Relaxed point defects in La2NHCl2 (Ibam)

Each is one defect in a periodic cell, named by the atoms that it adds and removes. Nearby atoms may have rearranged, and its site needn't be the most stable one. Unless it was free, the lattice is the bulk crystal's, which may come from another functional.

P in place of one Cl atom (Cl19H10La20N10P, charge -1, atomic moments summing to 0.5 μB), relaxed in r2SCAN:
60
Lattice="8.6869 -6.9929 2.9649 8.6869 6.9929 2.9649 -2.8956 -6.9929 8.8946" pbc="T T T"
H 2.9 0.014 1.472
Cl 7.077 -4.431 2.962
Cl 4.18 -2.541 2.96
La 1.269 -1.262 2.967
La 7.099 -1.313 2.962
La 4.554 1.272 2.956
Cl 7.402 2.557 2.962
La 7.45 5.741 2.966
H 5.808 -6.992 4.449
N 8.708 -6.958 4.439
H 2.908 -0.005 4.441
N 11.598 0.022 4.448
N 5.792 0.007 4.455
H 8.659 0.053 4.499
La 1.647 -5.72 5.908
La 7.433 -5.716 5.945
Cl -1.275 -4.469 5.878
Cl 4.514 -4.442 5.937
Cl 1.637 -2.553 5.917
Cl 13.223 -2.546 5.934
La 4.54 -1.276 5.918
La 10.301 -1.327 5.868
La 7.058 1.284 5.925
La 12.837 1.273 5.926
Cl 9.972 2.566 5.922
Cl 10.316 -4.463 5.965
Cl 7.39 -2.554 5.958
H -0.001 -6.972 7.413
N 2.896 -7.002 7.399
H 5.787 -7 7.4
N 8.698 -6.996 7.404
N 5.792 0.001 7.418
H 8.686 -0.005 7.41
N 11.599 0.004 7.41
Cl 4.486 -9.554 8.867
La 1.634 -8.263 8.888
La 7.401 -8.331 8.94
La 4.162 -5.719 8.888
La 9.939 -5.73 8.899
Cl 1.335 -4.477 8.883
Cl 7.08 -4.435 8.888
Cl 12.863 -4.443 8.885
Cl 4.198 -2.534 8.904
Cl 9.965 -2.54 8.888
Cl 15.768 -2.533 8.877
La 7.058 -1.263 8.904
La 12.839 -1.284 8.876
H 5.764 -6.952 10.318
N 2.9 -6.996 10.36
N 8.693 -6.987 10.371
H 11.596 -6.999 10.358
N 5.808 0.038 10.38
La 13.214 -5.708 11.849
La 7.056 -12.619 11.861
P 7.111 -9.301 11.853
La 9.933 -8.333 11.861
La 7.413 -5.752 11.853
Cl 10.294 -4.441 11.854
Cl 7.399 -2.545 11.857
H 11.604 -6.984 13.356

P in place of one Cl atom (Cl19H10La20N10P, charge +1, atomic moments summing to 0.6 μB), loosely relaxed in r2SCAN:
60
Lattice="8.6869 -6.9929 2.9649 8.6869 6.9929 2.9649 -2.8956 -6.9929 8.8946" pbc="T T T"
H 2.906 -0.005 1.49
La 4.536 1.311 2.95
Cl 7.416 2.553 2.937
Cl 7.263 -4.34 2.972
Cl 4.244 -2.577 2.954
La 1.287 -1.303 2.958
La 7.106 -1.2 2.986
La 7.435 5.674 2.974
N 11.292 -0.459 4.243
N 8.693 -7.024 4.443
H 2.898 0.012 4.413
N 5.789 0.048 4.448
H 8.592 0.101 4.621
Cl 4.489 -4.523 5.807
La 7.417 -5.74 5.904
Cl 10.264 -4.452 5.896
Cl 1.644 -2.559 5.899
Cl 13.229 -2.535 5.924
La 4.554 -1.26 5.891
La 12.769 1.127 5.911
Cl 10.032 2.501 5.869
La 1.621 -5.713 5.95
Cl 7.316 -2.576 5.981
La 7.028 1.336 5.959
Cl -1.295 -4.395 6.055
La 10.116 -1.423 6.135
H 0 -7.002 7.424
N 2.881 -7.016 7.381
H 5.78 -7.013 7.369
N 8.695 -7.006 7.396
N 5.786 0.03 7.429
N 11.538 -0.048 7.353
H 14.454 -0.012 7.355
H 8.647 0.01 7.501
Cl 4.253 -2.595 8.823
Cl 4.486 -9.536 8.889
La 1.648 -8.291 8.93
La 7.423 -8.269 8.873
La 4.16 -5.715 8.855
La 9.951 -5.72 8.864
Cl 7.088 -4.461 8.883
Cl 1.289 -4.439 8.856
Cl 12.835 -4.424 8.892
Cl 15.776 -2.553 8.911
La 7.031 -1.283 8.914
La 12.847 -1.313 8.908
Cl 9.957 -2.585 8.963
N 8.717 -6.999 10.336
H 11.622 -6.989 10.313
H 5.767 -6.899 10.268
N 2.902 -6.963 10.364
N 5.77 -0.012 10.387
La 10.188 -8.37 11.728
La 7.319 -5.707 11.774
La 7.057 -12.738 11.866
La 13.219 -5.694 11.872
Cl 7.418 -2.55 11.854
Cl 10.223 -4.588 11.953
P 7.473 -8.58 12.144
H 11.543 -7.026 13.347

P in place of one Cl atom (Cl19H10La20N10P, charge +3, atomic moments summing to 0.6 μB), loosely relaxed in r2SCAN:
60
Lattice="8.6869 -6.9929 2.9649 8.6869 6.9929 2.9649 -2.8956 -6.9929 8.8946" pbc="T T T"
H 2.896 -0.002 1.505
Cl 4.221 -2.585 2.919
La 7.061 -1.213 2.949
Cl 7.243 -4.34 2.977
La 1.304 -1.28 2.977
La 4.511 1.299 2.952
Cl 7.353 2.609 2.955
La 7.447 5.724 3.004
N 11.373 -0.343 4.265
N 5.788 0.024 4.433
N 8.695 -6.992 4.494
H 2.868 0.013 4.465
H 8.634 0.147 4.471
Cl 4.513 -4.509 5.812
La 1.627 -5.69 5.936
La 7.424 -5.689 5.915
Cl 10.274 -4.435 5.909
Cl 13.223 -2.502 5.87
La 4.586 -1.293 5.892
La 12.823 1.203 5.925
La 7.012 1.322 5.943
Cl 10.012 2.525 5.851
Cl 7.367 -2.559 5.998
Cl 1.673 -2.522 5.958
Cl -1.289 -4.386 6.051
La 10.174 -1.389 6.104
N 11.541 -0.023 7.321
H 0.009 -6.974 7.414
N 2.878 -7.004 7.361
H 5.768 -7.013 7.355
N 5.791 0.032 7.429
H 14.465 0.018 7.359
N 8.674 -7.009 7.491
H 8.676 0.025 7.451
La 7.294 -8.365 8.715
La 4.141 -5.724 8.846
Cl 4.384 -2.648 8.84
Cl 4.44 -9.546 8.859
La 1.622 -8.277 8.897
La 9.941 -5.803 8.928
Cl 12.804 -4.455 8.865
Cl 1.26 -4.417 8.877
Cl 9.967 -2.601 8.927
Cl 15.764 -2.551 8.891
La 12.82 -1.312 8.875
La 7.069 -1.25 8.915
Cl 7.154 -4.523 9.005
N 2.888 -6.968 10.353
H 11.593 -7.042 10.391
H 5.743 -6.878 10.35
N 5.786 0.013 10.401
N 8.5 -7.354 10.568
La 7.067 -12.73 11.881
La 10.434 -8.507 11.863
P 7.744 -8.119 11.864
La 13.243 -5.676 11.875
La 7.181 -5.41 11.863
Cl 10.144 -4.625 11.87
Cl 7.402 -2.472 11.882
H 11.597 -7.01 13.344

Pd in place of one La atom (Cl20H10La19N10Pd, charge -1), loosely relaxed in r2SCAN:
60
Lattice="8.6869 -6.9929 2.9649 8.6869 6.9929 2.9649 -2.8956 -6.9929 8.8946" pbc="T T T"
H 2.716 0.137 1.231
Cl 4.127 -2.484 2.937
Cl 7.342 2.526 2.941
Cl 6.967 -4.409 2.967
La 1.265 -1.326 2.973
La 7.033 -1.265 2.971
La 4.505 1.327 2.951
La 7.423 5.664 2.961
N 8.734 -7.111 4.423
H 5.806 -6.973 4.429
H 2.897 0.027 4.422
N 5.765 0.039 4.446
H 8.656 0.031 4.482
N 11.608 0.015 4.456
La 7.561 -5.67 5.796
Cl -1.252 -4.383 5.814
La 1.616 -5.655 5.946
Cl 4.499 -4.412 5.916
Cl 1.631 -2.509 5.919
Cl 7.395 -2.503 5.91
La 10.327 -1.263 5.923
La 12.847 1.316 5.93
Cl 13.194 -2.506 5.96
La 4.513 -1.208 5.955
La 7.046 1.317 5.95
Cl 9.954 2.532 5.963
Cl 10.314 -4.377 6.063
N 2.839 -6.975 7.415
H 5.783 -6.96 7.368
N 8.705 -6.987 7.373
N 5.819 0.029 7.439
H 8.695 0.007 7.446
N 11.569 0.038 7.43
H -0.173 -6.851 7.669
Cl 7.073 -4.475 8.814
Cl 4.523 -9.488 8.897
La 1.619 -8.297 8.897
La 7.424 -8.25 8.866
Pd -1.349 -6.87 8.895
La 4.122 -5.696 8.884
La 9.969 -5.696 8.878
Cl 12.864 -4.403 8.909
Cl 1.43 -4.315 8.9
Cl 4.248 -2.519 8.873
Cl 15.749 -2.526 8.854
La 7.067 -1.325 8.884
La 12.842 -1.233 8.891
Cl 9.946 -2.491 8.966
H 5.748 -6.961 10.341
N 8.703 -6.973 10.348
N 2.832 -6.986 10.377
H 11.612 -6.966 10.394
N 5.847 -0.115 10.394
La 9.969 -8.256 11.844
La 7.397 -5.784 11.849
Cl 7.394 -2.845 11.847
Cl 7.039 -9.378 11.857
Cl 10.381 -4.471 11.876
La 13.365 -5.653 11.997
H 11.62 -6.992 13.36

Pd in place of one La atom (Cl20H10La19N10Pd, charge +1), loosely relaxed in r2SCAN:
60
Lattice="8.6869 -6.9929 2.9649 8.6869 6.9929 2.9649 -2.8956 -6.9929 8.8946" pbc="T T T"
H 2.894 0.019 1.327
La 1.301 -1.386 2.943
Cl 6.805 -4.244 3.012
Cl 4.051 -2.449 2.986
La 7.075 -1.248 3.019
La 4.494 1.262 2.969
Cl 7.322 2.414 2.991
La 7.176 5.366 2.96
N 8.523 -6.702 3.653
H 2.872 -0.013 4.409
N 11.598 0.016 4.415
H 8.662 0.036 4.513
N 5.755 0.005 4.564
La 7.502 -5.602 5.705
Cl -1.271 -4.344 5.799
Cl 1.629 -2.47 5.802
La 10.31 -1.27 5.907
La 12.804 1.327 5.92
Cl 9.933 2.527 5.927
La 1.621 -5.676 5.98
Cl 4.527 -4.403 5.958
Cl 10.275 -4.405 6.001
Cl 13.118 -2.591 5.961
Cl 7.395 -2.476 6.038
La 4.509 -1.223 6.03
La 7.063 1.278 6.035
N 8.722 -7 7.13
H 5.816 -6.96 7.31
H 14.52 -0.041 7.332
N 2.883 -7.006 7.42
N 11.569 0.033 7.414
H 8.679 -0.03 7.507
H -0.015 -6.966 7.578
N 5.844 0.014 7.707
Cl 15.813 -2.499 8.745
La 7.406 -8.224 8.8
La 9.987 -5.696 8.801
Cl 7.104 -4.498 8.761
Cl 1.526 -4.295 8.846
Cl 4.559 -9.507 8.9
La 1.701 -8.348 8.917
Pd -1.093 -6.84 8.894
La 4.149 -5.723 8.886
Cl 9.962 -2.54 8.932
La 7.136 -1.406 8.894
La 12.837 -1.246 8.881
Cl 12.903 -4.454 8.991
Cl 4.326 -2.479 9.037
H 5.786 -6.971 10.314
N 8.706 -6.963 10.252
N 2.878 -7.011 10.416
H 11.611 -6.965 10.419
Cl 7.046 -9.336 11.813
La 9.941 -8.257 11.803
La 7.393 -5.782 11.808
Cl 7.208 -2.768 11.799
Cl 10.355 -4.48 11.859
La 13.325 -5.588 12.142
H 11.645 -7.053 13.398
N 14.307 -6.682 14.171

Pd in place of one La atom (Cl20H10La19N10Pd, charge +3), loosely relaxed in r2SCAN:
60
Lattice="8.6869 -6.9929 2.9649 8.6869 6.9929 2.9649 -2.8956 -6.9929 8.8946" pbc="T T T"
H 2.676 0.115 1.588
Cl 4.121 -2.524 3.024
La 7.042 -1.307 3.018
La 4.48 1.229 3.006
Cl 7.301 2.448 2.992
La 7.069 5.333 2.963
Cl 7.003 -4.486 3.089
La 1.331 -1.406 3.084
N 11.598 0.015 4.426
H 2.861 -0.034 4.471
H 8.647 0.021 4.491
N 5.751 -0.007 4.552
Cl -1.34 -4.355 5.758
La 1.636 -5.669 5.93
Cl 1.606 -2.481 5.851
La 10.31 -1.265 5.909
La 12.84 1.306 5.926
Cl 9.946 2.527 5.939
La 7.361 -5.485 6.041
Cl 4.506 -4.406 6.032
Cl 10.178 -4.392 6.045
Cl 13.107 -2.62 5.958
La 4.51 -1.257 6.009
La 7.06 1.292 5.976
Cl 7.368 -2.441 6.063
N 8.665 -6.99 7.166
N 2.864 -7.007 7.437
H 5.793 -6.931 7.395
H 14.626 -0.071 7.395
H 8.677 -0.011 7.447
N 11.598 0.022 7.418
N 5.797 0.017 7.645
Cl 15.829 -2.474 8.695
Cl 7.064 -4.45 8.817
Cl 4.505 -9.511 8.942
La 1.671 -8.361 8.908
La 7.374 -8.252 8.882
N -2.339 -6.985 8.914
Pd -0.562 -6.202 8.908
La 4.101 -5.737 8.934
La 9.953 -5.67 8.858
Cl 1.302 -4.446 8.893
Cl 9.951 -2.525 8.927
La 7.163 -1.312 8.86
La 12.808 -1.251 8.918
Cl 12.885 -4.447 9.004
Cl 4.221 -2.486 9.079
N 8.679 -6.956 10.279
H 8.639 0.087 10.28
N 2.835 -7.041 10.424
H 5.747 -6.974 10.351
H 11.604 -6.932 10.413
N 5.774 0.092 10.834
Cl 7.051 -9.391 11.819
La 9.886 -8.257 11.817
La 7.391 -5.754 11.847
La 13.196 -5.55 11.847
Cl 10.319 -4.475 11.845
Cl 7.222 -2.657 11.865
H 11.638 -7.097 13.42

Pd in place of one La atom (Cl20H10La19N10Pd, charge -3), loosely relaxed in r2SCAN:
60
Lattice="8.6869 -6.9929 2.9649 8.6869 6.9929 2.9649 -2.8956 -6.9929 8.8946" pbc="T T T"
H 2.835 0.076 1.357
La 1.289 -1.243 2.913
La 4.487 1.3 2.926
Cl 7.356 2.536 2.937
Cl 6.928 -4.436 2.974
Cl 4.151 -2.547 2.957
La 7.016 -1.282 2.953
La 7.457 5.742 2.969
N 5.765 0.01 4.432
N 8.596 -7.115 4.549
H 5.742 -6.971 4.453
H 2.913 0.028 4.456
H 8.663 0.017 4.472
N 11.577 0.007 4.472
Cl -1.26 -4.404 5.803
La 7.5 -5.7 5.851
Cl 4.512 -4.428 5.906
Cl 1.633 -2.529 5.938
Cl 7.407 -2.507 5.922
La 10.306 -1.282 5.939
La 7.043 1.307 5.919
La 1.578 -5.689 5.972
Cl 13.178 -2.525 5.957
La 4.54 -1.234 5.964
La 12.835 1.286 5.961
Cl 9.954 2.549 5.962
Cl 10.303 -4.405 6.091
N 2.883 -6.966 7.414
H 5.789 -6.981 7.409
N 8.714 -6.981 7.446
H 8.703 0.023 7.418
N 11.544 0.007 7.43
N 5.811 0.056 7.383
H -0.051 -6.916 7.537
Cl 4.218 -2.571 8.824
Cl 4.535 -9.494 8.895
La 1.558 -8.252 8.893
La 7.449 -8.264 8.873
Pd -1.249 -6.793 8.892
La 4.135 -5.701 8.89
La 9.96 -5.703 8.9
Cl 7.078 -4.451 8.885
Cl 12.837 -4.428 8.89
Cl 1.441 -4.321 8.913
Cl 15.693 -2.575 8.911
La 7.078 -1.23 8.944
La 12.824 -1.247 8.911
Cl 9.976 -2.548 8.954
N 5.706 -0.116 10.284
N 2.883 -6.987 10.375
H 5.773 -6.982 10.353
N 8.705 -6.988 10.391
H 11.58 -6.982 10.397
Cl 7.036 -9.385 11.871
La 9.962 -8.266 11.878
La 7.391 -5.776 11.861
Cl 10.317 -4.452 11.886
Cl 7.36 -2.809 11.875
La 13.301 -5.675 11.969
H 11.542 -6.978 13.359

Pd in place of one La atom (Cl20H10La19N10Pd, charge -2, atomic moments summing to 0.7 μB), loosely relaxed in r2SCAN:
60
Lattice="8.6869 -6.9929 2.9649 8.6869 6.9929 2.9649 -2.8956 -6.9929 8.8946" pbc="T T T"
H 2.799 0.082 1.304
Cl 4.149 -2.514 2.944
La 1.282 -1.281 2.932
La 4.495 1.307 2.925
Cl 7.351 2.534 2.938
Cl 6.966 -4.42 2.967
La 7.038 -1.275 2.958
La 7.444 5.711 2.957
H 2.906 0.022 4.439
N 5.768 0.023 4.427
N 8.666 -7.108 4.482
H 8.667 0.03 4.471
N 11.597 0.008 4.465
La 7.543 -5.679 5.814
Cl -1.25 -4.397 5.814
Cl 4.51 -4.426 5.909
Cl 1.638 -2.523 5.924
Cl 7.405 -2.507 5.913
La 10.316 -1.276 5.931
La 7.049 1.3 5.93
La 12.844 1.31 5.939
La 1.599 -5.685 5.959
Cl 13.193 -2.516 5.955
La 4.541 -1.226 5.952
Cl 9.957 2.539 5.96
Cl 10.316 -4.394 6.06
N 2.873 -6.969 7.415
H 5.796 -6.972 7.38
N 8.713 -6.989 7.406
N 5.818 0.039 7.41
H 8.704 0.016 7.427
N 11.564 0.021 7.425
H 14.463 0.012 7.403
H -0.089 -6.9 7.589
Cl 7.084 -4.462 8.846
Cl 4.236 -2.546 8.841
Cl 4.531 -9.492 8.892
La 1.588 -8.269 8.89
La 7.437 -8.256 8.872
Pd -1.317 -6.816 8.892
La 4.146 -5.703 8.888
La 9.965 -5.697 8.883
Cl 12.861 -4.418 8.892
Cl 1.425 -4.332 8.9
Cl 15.731 -2.551 8.878
La 7.076 -1.279 8.915
La 12.838 -1.24 8.902
Cl 9.975 -2.521 8.955
H 5.769 -6.968 10.343
N 5.779 -0.109 10.33
N 2.869 -6.99 10.371
N 8.712 -6.984 10.366
H 11.607 -6.98 10.389
La 7.402 -5.785 11.85
Cl 7.048 -9.404 11.861
La 9.967 -8.265 11.86
Cl 10.352 -4.461 11.875
Cl 7.379 -2.82 11.86
La 13.336 -5.662 11.982
H 11.584 -6.993 13.355

Pd in place of one La atom (Cl20H10La19N10Pd, atomic moments summing to 0.8 μB), relaxed in r2SCAN:
60
Lattice="8.6869 -6.9929 2.9649 8.6869 6.9929 2.9649 -2.8956 -6.9929 8.8946" pbc="T T T"
H 2.683 0.156 1.189
Cl 4.123 -2.493 2.948
Cl 7.344 2.534 2.949
Cl 6.972 -4.447 2.971
La 1.27 -1.379 3.021
La 7.036 -1.275 2.977
La 4.515 1.328 2.957
La 7.407 5.655 2.953
N 8.769 -7.135 4.391
H 5.845 -6.979 4.446
H 2.898 0.008 4.422
N 5.77 0.036 4.46
H 8.658 0.025 4.486
N 11.617 0.01 4.452
La 7.524 -5.66 5.85
Cl -1.271 -4.382 5.785
La 1.63 -5.658 5.939
Cl 4.516 -4.421 5.932
Cl 1.634 -2.512 5.906
Cl 7.394 -2.515 5.917
La 10.335 -1.269 5.919
La 4.52 -1.225 5.948
La 12.858 1.309 5.925
Cl 13.212 -2.51 5.971
La 7.059 1.31 5.95
Cl 9.96 2.52 5.959
Cl 10.305 -4.392 6.076
N 8.706 -7 7.344
N 2.836 -6.983 7.42
H 5.795 -6.961 7.366
H 8.697 -0.009 7.448
N 11.583 0.035 7.428
N 5.82 0.018 7.465
H -0.204 -6.829 7.713
Cl 7.078 -4.485 8.79
Cl 15.769 -2.516 8.821
La 7.075 -1.375 8.832
Cl 4.517 -9.494 8.903
La 1.632 -8.307 8.898
La 7.413 -8.251 8.879
Pd -1.429 -6.847 8.894
La 4.116 -5.69 8.889
La 9.969 -5.694 8.876
Cl 12.874 -4.418 8.935
Cl 1.458 -4.308 8.895
Cl 4.266 -2.504 8.908
La 12.841 -1.238 8.894
Cl 9.94 -2.494 8.959
H 5.742 -6.967 10.34
N 8.713 -6.978 10.334
N 2.83 -6.992 10.382
H 11.622 -6.96 10.392
N 5.885 -0.132 10.422
Cl 7.044 -9.356 11.847
La 9.976 -8.258 11.847
La 7.399 -5.793 11.844
Cl 7.401 -2.841 11.831
La 13.328 -5.639 11.943
Cl 10.393 -4.48 11.864
H 11.656 -6.996 13.345

Pd in place of one La atom (Cl20H10La19N10Pd, charge +2, atomic moments summing to 0.6 μB), loosely relaxed in r2SCAN:
60
Lattice="8.6869 -6.9929 2.9649 8.6869 6.9929 2.9649 -2.8956 -6.9929 8.8946" pbc="T T T"
H 2.935 -0.003 1.339
Cl 6.848 -4.314 3.014
Cl 4.073 -2.469 2.997
La 1.324 -1.387 2.982
La 7.076 -1.283 3.011
La 4.5 1.241 2.963
Cl 7.301 2.418 2.997
La 7.091 5.31 2.953
N 8.632 -6.759 3.603
H 2.862 -0.023 4.412
N 11.598 0.017 4.413
H 8.663 0.027 4.507
N 5.765 -0.004 4.562
La 7.435 -5.575 5.832
Cl -1.299 -4.369 5.792
Cl 1.626 -2.468 5.801
La 10.32 -1.274 5.909
La 12.81 1.327 5.916
Cl 9.938 2.536 5.916
La 1.627 -5.668 5.986
Cl 4.528 -4.4 5.981
Cl 10.236 -4.432 5.994
Cl 13.097 -2.614 5.975
Cl 7.394 -2.464 6.042
La 4.512 -1.236 6.008
La 7.064 1.292 6.012
N 8.695 -7 7.127
H 5.833 -6.945 7.317
H 14.55 -0.055 7.336
N 2.898 -7.005 7.424
N 11.574 0.044 7.414
H 8.679 -0.027 7.49
H 0.047 -6.974 7.551
N 5.831 0.015 7.705
Cl 7.109 -4.494 8.739
Cl 15.812 -2.484 8.714
La 7.4 -8.254 8.828
La 9.986 -5.693 8.814
Cl 4.561 -9.517 8.906
La 1.732 -8.369 8.914
Pd -0.977 -6.783 8.889
La 4.154 -5.726 8.903
Cl 1.54 -4.295 8.852
Cl 9.964 -2.539 8.917
La 7.148 -1.4 8.878
La 12.825 -1.244 8.883
Cl 12.901 -4.467 9.036
Cl 4.327 -2.466 9.067
N 8.703 -6.964 10.248
H 5.788 -6.972 10.322
N 2.889 -7.026 10.418
H 11.625 -6.943 10.434
Cl 7.053 -9.345 11.813
La 9.921 -8.26 11.8
La 7.399 -5.769 11.81
Cl 10.333 -4.479 11.841
Cl 7.128 -2.727 11.792
La 13.25 -5.574 11.984
H 11.665 -7.064 13.401
N 14.414 -6.743 14.194
